Relaxed structures: R-3c Ga2O3(01-12) on Pca21 ZrO2(100)

1 cell of Ga2O3(01-12) on 1 of ZrO2(100), with [2-1-10] along [010]; the film is strained by +1.6% and −4.4% in the plane and +1.7% along its normal. The learned potential PET-MAD placed the film on the substrate, for up to three pairs of terminations. DFT then relaxed up to 6 Å on each side of the interface, with the rest of the substrate held and the rest of the film rigid, and the same atoms of each slab alone.

The interface (20 Ga, 58 O and 14 Zr atoms), relaxed in r2SCAN+rVV10:
92
Lattice="5.0641 0 0 0 5.0854 0 0 0 50.4" pbc="T T F"
O 0.026 3.837 7.024
O 2.509 1.144 7.207
Zr 1.216 2.555 7.974
Zr 3.831 5.036 8.13
O 2.74 3.485 8.829
O 0.097 1.267 9.085
O 0.111 3.8 9.622
O 2.765 0.863 9.952
Zr 3.851 2.543 10.571
Zr 1.19 5.065 10.858
O 2.205 3.311 11.454
O 4.886 1.264 11.872
O 4.88 3.803 12.193
O 2.175 0.709 12.665
Zr 1.179 2.551 13.201
Zr 3.885 0.008 13.525
O 2.889 3.252 14.061
O 0.195 1.272 14.588
O 0.195 3.814 14.773
O 2.889 0.709 15.3
Zr 3.885 2.551 15.836
Zr 1.179 0.008 16.161
O 2.175 3.252 16.697
O 4.869 1.272 17.224
O 4.869 3.814 17.409
O 2.175 0.709 17.936
Zr 1.179 2.551 18.472
Zr 3.885 0.008 18.797
O 2.889 3.252 19.333
O 0.178 1.247 19.815
O 0.204 3.785 20.126
O 2.787 0.844 20.504
Zr 3.914 2.477 21.12
Zr 1.195 5.083 21.445
O 2.613 3.676 22.063
O 4.776 1.078 22.387
O 0.091 3.606 22.929
O 2.111 0.924 23.2
Zr 3.587 4.745 23.728
Zr 0.933 2.215 24.219
O 2.713 3.295 24.792
O 4.595 0.861 24.944
O 0.654 2.785 26.213
O 1.685 0.316 26.452
Ga 2.35 3.608 26.697
Ga 4.985 0.994 26.797
O 3.419 2.185 27.471
O 3.937 4.675 27.483
Ga 2.377 0.783 28.241
Ga 4.885 3.307 28.335
O 0.596 1.494 28.639
O 1.589 3.99 28.623
O 3.11 0.611 30.032
O 4.114 3.157 30.08
Ga 4.867 1.318 30.396
Ga 2.344 3.867 30.379
O 1.343 2.473 31.185
O 0.814 5.013 31.177
Ga 2.347 1.081 31.969
Ga 4.864 3.623 31.969
O 4.115 1.787 32.296
O 3.099 4.331 32.296
O 1.581 0.922 33.742
O 0.566 3.467 33.741
Ga 4.879 1.63 34.068
Ga 2.333 4.172 34.068
O 3.873 0.24 34.866
O 3.34 2.781 34.864
Ga 2.332 1.39 35.661
Ga 4.879 3.933 35.661
O 0.567 2.098 35.988
O 1.583 4.639 35.987
O 3.098 1.234 37.433
O 4.113 3.774 37.434
Ga 4.865 1.939 37.759
Ga 2.347 4.482 37.76
O 0.807 0.548 38.556
O 1.341 3.092 38.558
Ga 2.343 1.698 39.345
Ga 4.868 4.24 39.347
O 4.103 2.412 39.701
O 3.11 4.955 39.702
O 1.556 1.56 41.081
O 0.593 4.103 41.082
Ga 4.827 2.272 41.494
Ga 2.386 4.815 41.495
O 3.91 0.828 42.321
O 3.305 3.37 42.32
Ga 2.14 2.032 42.921
Ga 0.009 4.574 42.921
O 1.631 0.291 43.351
O 0.519 2.835 43.354

The strained slab of R-3c Ga2O3(01-12) alone (20 Ga and 30 O atoms), relaxed in r2SCAN+rVV10:
50
Lattice="5.0641 0 0 0 5.0854 0 0 0 30.24" pbc="T T F"
O 1.619 0.187 6.657
O 0.523 2.729 6.657
Ga 5.062 0.988 7.075
Ga 2.144 3.531 7.074
O 3.306 2.184 7.673
O 3.901 4.726 7.673
Ga 2.377 0.742 8.497
Ga 4.829 3.285 8.497
O 0.587 1.445 8.916
O 1.555 3.988 8.916
O 3.106 0.605 10.286
O 4.1 3.147 10.286
Ga 4.865 1.314 10.648
Ga 2.341 3.857 10.648
O 1.335 2.467 11.445
O 0.807 5.009 11.445
Ga 2.343 1.075 12.219
Ga 4.861 3.618 12.219
O 4.112 1.782 12.546
O 3.096 4.326 12.546
O 1.578 0.917 13.992
O 0.563 3.462 13.991
Ga 4.876 1.625 14.318
Ga 2.33 4.167 14.318
O 3.869 0.235 15.116
O 3.336 2.776 15.114
Ga 2.329 1.385 15.911
Ga 4.875 3.928 15.911
O 0.564 2.093 16.238
O 1.58 4.634 16.237
O 3.095 1.229 17.683
O 4.11 3.769 17.684
Ga 4.862 1.934 18.009
Ga 2.344 4.477 18.01
O 0.804 0.542 18.806
O 1.337 3.087 18.808
Ga 2.339 1.693 19.595
Ga 4.865 4.235 19.597
O 4.1 2.406 19.951
O 3.106 4.95 19.952
O 1.553 1.555 21.331
O 0.59 4.098 21.332
Ga 4.823 2.267 21.744
Ga 2.382 4.809 21.745
O 3.907 0.822 22.571
O 3.301 3.365 22.57
Ga 2.136 2.027 23.171
Ga 0.005 4.569 23.171
O 1.628 0.286 23.601
O 0.515 2.83 23.604
